Relaxed structures: Ti5Co7

In Ti5Co7, every Co atom was replaced by Cu, Ru or Ir. Each began in the structure of Ti5Co7, and the atoms and the lattice relaxed within its symmetry.

Ti5Ir7 (P-3m1), held on the lattice of Ti5Co7, relaxed in PBEsol (VASP):
{"group": "P-3m1", "cell": {"a": 4.756, "c": 7.486}, "sites": [["Ir", "1b", 0, 0, 0.5], ["Ir", "6i", 0.1717, 0.3434, 0.7571], ["Ti", "1a", 0, 0, 0], ["Ti", "2d", "1/3", "2/3", 0.0714], ["Ti", "2d", "1/3", "2/3", 0.4397]]}
